Relaxed surfaces of Pb5ZrHf4O15 (R3m)

Miller indices refer to the conventional cell with roughly a = 5.9 Å, c = 36.3 Å. A slab's termination, or an adsorbate's site, needn't be the most stable one. Unless it was free, the lattice is the bulk crystal's, which may come from another functional.

A (01-18) slab (16 Hf, 60 O, 20 Pb and 4 Zr atoms), relaxed in r2SCAN with the first 38 atoms held:
100
Lattice="5.8643 0 0 0 18.1882 0 0 0 28.4352" pbc="T T F"
O 1.538 0.539 11.705
O 4.327 0.539 11.705
Pb 0 8.565 11.842
O 0 10.978 12.112
Hf 2.932 2.101 12.241
O 1.395 3.416 12.379
O 4.469 3.416 12.379
Pb 2.932 11.444 12.518
O 2.932 13.861 12.813
Hf 0 4.979 12.914
O 1.536 6.294 13.053
O 4.329 6.294 13.053
Pb 0 14.33 13.202
O 0 16.744 13.482
Hf 2.932 7.854 13.586
O 1.4 9.172 13.731
O 4.464 9.172 13.731
Pb 2.932 17.209 13.877
O 2.932 1.434 14.155
Zr 0 10.75 14.28
O 1.544 12.071 14.418
O 4.32 12.071 14.418
Pb 0 1.898 14.55
O 0 4.313 14.829
Hf 2.932 13.632 14.959
O 1.394 14.946 15.095
O 4.47 14.946 15.095
Pb 2.932 4.783 15.232
O 2.932 7.196 15.502
Hf 0 16.508 15.631
O 1.537 17.823 15.769
O 4.328 17.823 15.769
Pb 0 7.663 15.908
O 0 10.079 16.203
Hf 2.932 1.197 16.304
O 1.396 2.512 16.443
O 4.468 2.512 16.443
Pb 2.932 10.549 16.592
O 1.562 1.766 7.536
O 4.323 1.784 7.491
Zr 0.003 0.722 7.678
Pb 0.039 9.124 7.901
Hf 2.949 3.189 8.32
Pb 2.642 12.325 8.337
O 0.391 12.485 8.273
O 1.471 4.522 8.395
O 4.426 4.53 8.403
O 1.435 7.444 8.778
O 4.508 7.468 8.772
O 2.475 14.547 8.803
Pb 0.173 14.706 8.839
Hf 0.023 5.788 8.91
O 1.49 10.09 9.428
O 5.807 18.018 9.373
Hf 2.969 8.618 9.543
O 4.485 10.138 9.519
Pb 3.005 17.86 9.96
O 2.966 2.497 10.131
Hf 0.035 11.646 10.162
O 4.686 13.269 10.391
Pb 5.852 2.672 10.579
O 1.831 12.629 10.567
O 0.015 5.326 10.796
Zr 2.958 14.477 10.849
O 1.278 15.802 10.962
O 4.241 16.099 10.964
Pb 2.928 5.523 11.252
O 2.948 8.072 11.387
Hf 0.007 17.321 11.554
O 2.864 13.059 16.899
Hf 0.006 4.025 16.988
O 1.394 5.517 17.028
O 4.338 5.396 17.091
Pb 0.081 12.968 17.365
O 0.023 15.919 17.58
Zr 2.967 6.885 17.743
O 4.398 8.329 17.807
O 1.305 8.195 17.913
Pb 2.854 15.563 17.925
O 2.92 0.526 18.214
O 4.401 11.259 18.304
O 1.498 11.171 18.419
Hf 5.842 9.723 18.456
O 0.283 3.743 18.987
Pb 5.838 1.405 19.134
Hf 2.968 12.519 19.199
O 1.416 13.964 19.169
O 4.367 14.076 19.169
Hf 5.847 15.572 19.483
Pb 0.459 6.038 19.55
O 2.622 6.147 19.556
O 1.62 16.656 19.924
Hf 2.945 0 20.055
O 4.497 16.888 20.097
O 5.522 9.446 20.362
O 4.168 1.637 20.634
O 1.523 1.347 20.788
Pb 2.684 3.176 20.915
O 3.218 11.691 20.92
Pb 3.74 9.724 21.482

A (11-20) slab (16 Hf, 60 O, 20 Pb and 4 Zr atoms), relaxed in r2SCAN with the first 40 atoms held:
100
Lattice="10.1573 0 0 3.3858 12.1407 0 0 0 26.5969" pbc="T T F"
Zr 5.079 0.187 11.832
O 3.295 1.171 11.832
Pb 8.464 1.774 11.832
Hf 1.693 2.616 11.832
O 10.075 3.595 11.832
Pb 5.079 4.199 11.832
Hf 8.464 5.036 11.832
O 6.69 6.017 11.832
Pb 11.85 6.62 11.832
Hf 5.079 7.458 11.832
O 3.305 8.44 11.832
Pb 8.464 9.054 11.832
Hf 11.85 9.879 11.832
O 10.081 10.865 11.832
Pb 5.079 11.479 11.832
O 0.892 1.171 13.22
O 7.659 3.595 13.227
O 4.273 6.017 13.228
O 11.044 8.44 13.229
O 7.656 10.865 13.233
O 5.97 1.171 13.377
O 2.581 3.595 13.37
O 9.352 6.017 13.369
O 5.965 8.44 13.368
O 12.735 10.865 13.364
Zr 10.157 0.187 14.765
O 8.374 1.171 14.765
Pb 3.386 1.774 14.765
Hf 6.772 2.616 14.765
O 4.996 3.595 14.765
Pb 10.157 4.199 14.765
Hf 3.386 5.036 14.765
O 11.769 6.017 14.765
Pb 6.772 6.62 14.765
Hf 10.157 7.458 14.765
O 8.384 8.44 14.765
Pb 3.386 9.054 14.765
Hf 6.772 9.879 14.765
O 5.003 10.865 14.765
Pb 10.157 11.479 14.765
Pb 7.891 0.586 6.607
Pb 4.495 2.984 6.637
Pb 11.267 5.396 6.645
Pb 7.877 7.799 6.647
Pb 4.511 10.257 6.621
O 10.092 0.038 6.975
O 6.708 2.512 6.989
O 3.327 4.911 7
O 10.096 7.319 7.001
O 6.72 9.73 6.991
O 8.304 1.162 8.699
O 4.93 3.581 8.728
O 11.706 6.001 8.729
O 8.319 8.414 8.73
O 4.945 10.841 8.706
Zr 10.098 0.09 9.105
Hf 6.715 2.531 9.105
Hf 3.329 4.946 9.115
Hf 10.102 7.367 9.115
Hf 6.714 9.781 9.108
O 0.869 1.216 10.395
O 5.94 1.294 10.357
O 7.642 3.644 10.39
O 2.547 3.717 10.369
O 4.252 6.066 10.395
O 9.326 6.14 10.376
O 11.028 8.493 10.388
O 5.929 8.561 10.369
O 7.628 10.91 10.386
O 12.712 10.998 10.377
O 5.948 1.216 16.202
O 0.862 1.294 16.239
O 2.563 3.644 16.206
O 7.626 3.717 16.228
O 4.248 6.14 16.221
O 9.331 6.066 16.202
O 5.949 8.493 16.209
O 11.008 8.561 16.228
O 12.706 10.91 16.211
O 7.634 10.998 16.22
Zr 5.02 0.09 17.491
Hf 1.637 2.531 17.492
Hf 8.408 4.946 17.482
Hf 5.023 7.367 17.481
Hf 11.793 9.781 17.489
O 3.225 1.162 17.898
O 10.008 3.581 17.869
O 6.627 6.001 17.868
O 3.241 8.414 17.867
O 10.023 10.841 17.891
O 5.013 0.038 19.622
O 1.629 2.512 19.608
O 8.405 4.911 19.597
O 5.017 7.319 19.596
O 11.799 9.73 19.606
Pb 2.798 7.799 19.95
Pb 2.813 0.586 19.99
Pb 9.574 2.984 19.96
Pb 6.188 5.396 19.952
Pb 9.589 10.257 19.976

A (01-18) slab (16 Hf, 60 O, 20 Pb and 4 Zr atoms), relaxed in r2SCAN with the first 38 atoms held:
100
Lattice="5.8643 0 0 0 18.1882 0 0 0 28.431" pbc="T T F"
O 1.536 1.792 11.702
O 4.329 1.792 11.702
Pb 0 9.829 11.851
O 0 12.243 12.132
Hf 2.932 3.353 12.235
O 1.4 4.67 12.38
O 4.464 4.67 12.38
Pb 2.932 12.708 12.526
O 2.932 15.121 12.804
Zr 0 6.249 12.929
O 1.544 7.569 13.067
O 4.32 7.569 13.067
Pb 0 15.585 13.199
O 0 18 13.478
Hf 2.932 9.13 13.608
O 1.394 10.445 13.744
O 4.47 10.445 13.744
Pb 2.932 0.282 13.882
O 2.932 2.695 14.151
Hf 0 12.007 14.28
O 1.537 13.322 14.418
O 4.328 13.322 14.418
Pb 0 3.161 14.558
O 0 5.578 14.852
Hf 2.932 14.884 14.953
O 1.396 16.199 15.092
O 4.468 16.199 15.092
Pb 2.932 6.048 15.241
O 2.932 8.461 15.522
Hf 0 17.76 15.625
O 1.532 0.889 15.77
O 4.332 0.889 15.77
Pb 0 8.926 15.916
O 0 11.34 16.194
Zr 2.932 2.467 16.319
O 1.388 3.788 16.457
O 4.476 3.788 16.457
Pb 2.932 11.803 16.589
O 4.333 3.019 7.522
O 1.547 3.007 7.565
Hf 0.003 1.955 7.682
Pb 0.032 10.4 7.906
Hf 2.947 4.438 8.32
Pb 2.641 13.598 8.348
O 0.387 13.765 8.289
O 1.471 5.777 8.392
O 4.42 5.786 8.392
O 1.42 8.708 8.769
O 4.511 8.731 8.764
O 2.485 15.819 8.813
Pb 0.183 15.983 8.85
Hf 0.02 7.043 8.898
O 5.813 1.084 9.369
O 1.474 11.369 9.441
Zr 2.962 9.881 9.549
O 4.495 11.418 9.527
Pb 3.001 0.92 9.96
O 2.966 3.76 10.133
Hf 0.03 12.923 10.177
O 4.662 14.534 10.402
Pb 5.852 3.94 10.577
O 1.823 13.915 10.579
O 0.01 6.595 10.786
Hf 2.957 15.735 10.852
O 1.29 17.053 10.968
O 4.24 17.343 10.965
Pb 2.931 6.778 11.266
O 2.945 9.343 11.409
Hf 0.005 0.388 11.553
O 2.841 14.27 16.887
Hf 0.072 5.313 17.095
O 1.55 6.707 17.068
O 4.415 6.716 17.252
Pb 0.072 14.372 17.35
O 0.035 17.145 17.59
Hf 2.998 8.145 17.74
O 4.331 9.667 17.719
O 1.199 9.404 17.869
Pb 2.736 16.962 17.981
O 2.797 1.635 18.186
Hf 5.821 11.084 18.339
O 4.408 12.541 18.302
O 1.513 12.392 18.408
Pb 5.674 2.52 19.017
O 0.456 4.74 18.971
Hf 2.94 13.791 19.184
O 1.367 15.183 19.172
O 4.326 15.331 19.197
Zr 5.759 16.851 19.544
Pb 0.445 8.115 19.734
O 2.654 8.055 19.692
O 1.602 17.848 19.937
O 4.432 0.004 20.147
Hf 2.841 1.33 20.087
O 5.603 10.398 20.227
O 3.923 3.045 20.37
Pb 2.185 4.511 20.623
O 1.305 2.494 20.765
O 3.198 12.769 20.818
Pb 3.581 10.699 21.143

A (01-15) slab (12 Hf, 45 O, 15 Pb and 3 Zr atoms), relaxed in r2SCAN with the first 25 atoms held:
75
Lattice="5.8643 0 0 2.9321 14.8001 0 0 0 25.4954" pbc="T T F"
O 5.864 0.1 11.671
O 2.932 3.06 11.666
O 5.864 6.027 11.688
O 2.932 8.988 11.679
O 5.864 11.944 11.675
Pb 2.932 0.65 11.957
Pb 5.864 3.608 11.955
Pb 2.932 6.574 11.959
Pb 5.864 9.531 11.957
Pb 2.932 12.485 11.953
O 1.532 1.673 13.656
O 4.332 1.673 13.656
O 1.388 4.652 13.66
O 4.476 4.652 13.66
O 1.538 7.606 13.661
O 4.327 7.606 13.661
O 4.469 10.561 13.658
O 7.26 10.561 13.658
O 4.329 13.517 13.655
O 7.4 13.517 13.655
Hf 5.864 0.358 13.817
Zr 2.932 3.335 13.829
Hf 5.864 6.296 13.829
Hf 2.932 9.25 13.825
Hf 5.864 12.205 13.821
O 2.663 3.112 7.612
Pb 6.267 3.58 7.705
O 6.407 5.904 7.651
Pb 2.755 6.579 7.705
O 2.438 8.883 7.666
Pb 6.087 9.511 7.688
O 6.381 11.812 7.663
Pb 2.73 12.483 7.658
O 8.286 14.732 7.658
Pb 2.995 0.679 7.77
O 4.613 13.693 9.437
O 4.609 7.847 9.49
O 4.2 10.784 9.529
Hf 5.877 0.262 9.574
O 4.172 1.52 9.649
O 1.423 1.648 9.556
Hf 2.945 3.308 9.596
O 4.296 4.797 9.591
Zr 5.867 6.248 9.594
Hf 2.957 9.201 9.605
Hf 5.853 12.124 9.589
O 1.194 4.35 9.807
O 1.87 7.232 9.8
O 6.958 10.16 9.806
O 7.697 13.129 9.829
Pb 2.855 0.472 15.506
Pb 5.836 9.382 15.472
O 0.135 0.385 15.901
O 2.873 2.932 15.922
O 5.863 6.206 15.926
O 2.96 9.167 15.91
O 5.874 11.906 15.887
Pb 5.85 3.537 16.203
Pb 2.94 6.261 16.399
Pb 2.951 12.232 16.446
O 1.456 4.697 17.805
O 4.385 4.712 17.795
Hf 5.872 6.326 17.849
Hf 2.948 9.219 17.843
Hf 5.885 12.097 17.826
Zr 5.894 0.357 17.853
Hf 2.926 3.107 17.861
O 4.376 13.521 17.894
O 7.396 13.541 17.868
O 4.453 1.806 18.046
O 1.547 7.614 17.991
O 4.334 7.614 18.007
O 4.392 10.655 18.002
O 7.388 10.671 18.021
O 1.482 1.763 18.197

A (01-12) slab (12 Hf, 45 O, 15 Pb and 3 Zr atoms), relaxed in r2SCAN with the first 32 atoms held:
75
Lattice="5.8643 0 0 0 12.6039 0 0 0 29.6759" pbc="T T F"
O 0 3.5 12.02
Zr 0 10.056 12.006
Pb 2.932 4.103 12.104
O 1.4 8.43 12.392
O 4.464 8.43 12.392
O 2.932 0.712 13.001
Hf 2.932 7.242 12.979
Pb 0 1.316 13.084
O 1.536 5.639 13.369
O 4.329 5.639 13.369
Hf 0 4.456 13.959
O 0 10.525 13.988
Pb 2.932 11.13 14.063
O 1.395 2.851 14.348
O 4.469 2.851 14.348
Hf 2.932 1.668 14.939
O 2.932 7.717 14.948
Pb 0 8.329 15.04
O 1.538 0.063 15.328
O 4.327 0.063 15.328
O 0 4.925 15.931
Hf 0 11.486 15.92
Pb 2.932 5.538 16.019
O 1.388 9.879 16.304
O 4.476 9.879 16.304
O 2.932 2.136 16.912
Zr 2.932 8.691 16.898
Pb 0 2.739 16.996
O 1.532 7.066 17.284
O 4.332 7.066 17.284
Hf 0 5.877 17.871
O 0 11.951 17.893
O 0.789 9.845 7.65
O 4.131 7.109 8.228
O 0.171 1.956 8.256
Pb 2.449 2.217 8.341
Hf 5.8 8.227 8.335
O 1.317 6.949 8.687
O 3.179 12.214 9.002
Pb 5.58 12.468 9.004
Hf 2.927 5.812 9.18
Pb 2.484 10.038 9.155
O 1.559 4.216 9.331
O 4.293 4.293 9.541
Hf 5.807 3.074 9.967
O 5.733 8.942 10.143
O 1.714 1.68 10.483
O 4.672 1.366 10.627
Hf 2.982 0.185 11.005
O 2.925 6.302 11.084
Pb 0.015 6.851 11.247
O 1.486 11.256 11.196
O 4.342 11.306 11.698
Pb 2.784 12.528 17.817
O 1.323 4.323 18.432
O 4.352 4.394 18.391
Hf 2.9 3.047 18.845
Pb 0.063 9.892 18.896
O 1.44 1.447 19.028
O 3.02 9.064 18.954
O 4.208 1.463 19.441
Pb 3.223 6.752 19.67
O 5.642 6.656 19.767
Hf 5.839 0.308 19.938
O 1.587 11.401 20.188
O 4.561 11.245 20.377
Hf 2.982 9.986 20.691
O 2.525 3.369 20.851
Pb 0.293 3.927 21.074
O 1.469 8.824 21.432
O 4.157 8.417 21.46
O 0.455 1.261 21.597
Pb 2.675 1.275 21.628
Zr 0.063 7.482 21.587
O 0.468 5.78 22.386
